Relaxed surfaces of BiTe7La4 (P-42m)

Miller indices refer to the conventional cell with roughly a = 6.4 Å, c = 9.4 Å. A slab's termination, or an adsorbate's site, needn't be the most stable one. Unless it was free, the lattice is the bulk crystal's, which may come from another functional.

A (001) slab (2 Bi, 8 La and 14 Te atoms), relaxed in r2SCAN+rVV10:
24
Lattice="6.4006 0 0 0 6.4006 0 0 0 31.8823" pbc="T T F"
Te 1.601 1.601 7.733
Te 4.799 4.799 7.733
La 4.794 1.607 8.689
La 1.607 4.794 8.689
Bi 0 0 11.253
Te 3.2 0 11.254
Te 0 3.2 11.254
Te 3.2 3.2 11.255
La 1.608 1.608 13.859
La 4.793 4.793 13.859
Te 4.802 1.599 14.702
Te 1.599 4.802 14.702
Te 1.599 1.599 17.181
Te 4.802 4.802 17.181
La 4.793 1.608 18.024
La 1.608 4.793 18.024
Bi 0 0 20.629
Te 3.2 0 20.628
Te 0 3.2 20.628
Te 3.2 3.2 20.628
La 1.607 1.607 23.194
La 4.794 4.794 23.194
Te 4.799 1.601 24.149
Te 1.601 4.799 24.149

A (201) slab (4 Bi, 16 La and 28 Te atoms), relaxed in r2SCAN+rVV10:
48
Lattice="6.4006 0 0 0 19.7796 0 0 0 26.0947" pbc="T T F"
Te 4.817 11.567 8.037
Te 1.627 1.695 8.062
Bi 6.209 17.719 8.07
La 4.814 0.967 8.166
La 1.592 10.768 8.171
Te 3.13 7.904 8.293
Te 6.393 7.814 8.545
Te 3.336 17.669 8.527
Te 4.839 4.088 8.925
Te 1.646 13.921 8.897
La 1.66 4.815 9.249
La 4.864 14.666 9.233
La 4.742 9.713 10.81
La 1.567 19.58 10.802
Te 4.785 0.643 11.236
Te 1.567 10.53 11.253
Te 3.231 16.679 11.524
Bi 0.007 6.79 11.552
Te 3.159 6.762 11.599
Te 0 16.66 11.552
Te 1.601 2.976 11.946
Te 4.8 12.875 11.944
La 1.616 13.705 12.119
La 4.804 3.81 12.162
La 4.804 18.61 13.933
La 1.616 8.716 13.976
Te 1.601 19.445 14.148
Te 4.8 9.545 14.151
Te 0 5.76 14.542
Bi 0.007 15.63 14.543
Te 3.159 15.658 14.496
Te 3.231 5.741 14.571
Te 1.567 11.89 14.841
Te 4.785 1.998 14.859
La 1.567 2.84 15.293
La 4.742 12.707 15.284
La 1.66 17.605 16.846
La 4.864 7.754 16.862
Te 1.646 8.499 17.197
Te 4.839 18.332 17.17
Te 6.393 14.606 17.549
Te 3.336 4.751 17.568
Te 3.13 14.516 17.801
La 4.814 1.673 17.929
La 1.592 11.652 17.923
Te 1.627 0.946 18.033
Bi 6.209 4.701 18.025
Te 4.817 10.853 18.058

A (100) slab (4 Bi, 16 La and 28 Te atoms), relaxed in r2SCAN+rVV10:
48
Lattice="6.4006 0 0 0 18.7154 0 0 0 28.4412" pbc="T T F"
Te 0 0 7.953
Te 3.2 0 8.033
Te 4.808 5.927 9.328
Te 1.592 12.788 9.328
La 4.825 2.673 9.538
Te 1.62 3.426 9.451
Te 4.781 15.289 9.451
La 1.575 16.043 9.538
La 1.605 6.597 9.659
La 4.796 12.118 9.659
Bi 0 9.358 10.52
Te 3.2 9.358 10.66
Bi 0 0 11.012
Te 3.2 0 10.993
La 1.606 2.645 12.59
La 4.812 6.908 12.566
La 1.589 11.807 12.566
La 4.795 16.071 12.59
Te 4.806 3.501 12.66
Te 1.609 5.959 12.697
Te 4.792 12.756 12.697
Te 1.595 15.215 12.66
Te 0 0 14.149
Te 3.2 0 14.088
Te 0 9.358 14.292
Te 3.2 9.358 14.353
Te 1.609 3.399 15.745
Te 4.792 15.317 15.745
Te 4.806 5.857 15.781
Te 1.595 12.858 15.781
La 4.812 2.45 15.875
La 1.606 6.713 15.851
La 4.795 12.003 15.851
La 1.589 16.266 15.875
Bi 0 9.358 17.429
Te 3.2 9.358 17.449
Te 3.2 0 17.782
Bi 0 0 17.921
La 1.605 2.761 18.782
La 4.796 15.955 18.782
La 4.825 6.685 18.903
La 1.575 12.031 18.903
Te 1.62 5.932 18.991
Te 4.781 12.784 18.991
Te 4.808 3.431 19.114
Te 1.592 15.285 19.114
Te 3.2 9.358 20.408
Te 0 9.358 20.488

A (101) slab (2 Bi, 8 La and 14 Te atoms), relaxed in r2SCAN+rVV10 with the first 6 atoms held:
24
Lattice="6.4006 0 0 0 11.3373 0 0 0 26.206" pbc="T T F"
Te 4.803 2.171 12.482
La 1.61 2.88 12.952
Te 0 5.917 13.103
Te 3.2 5.917 13.103
La 1.61 8.954 13.254
Te 4.803 9.663 13.724
Te 6.382 9.767 7.98
La 1.416 1.314 8.378
Te 4.613 1.955 8.361
Te 1.482 4.053 9.897
Bi 0.196 7.776 10.122
Te 3.387 7.826 10.212
La 4.689 4.67 10.366
La 4.822 10.742 10.605
Te 1.641 0.114 11.192
Te 1.535 0.406 14.997
La 4.736 1.146 15.537
Te 3.14 4.187 15.714
Bi 6.344 4.252 15.802
La 4.839 7.353 15.845
Te 1.684 7.905 16.366
Te 4.976 10.041 17.871
La 1.782 10.681 17.859
Te 3.153 2.27 18.102
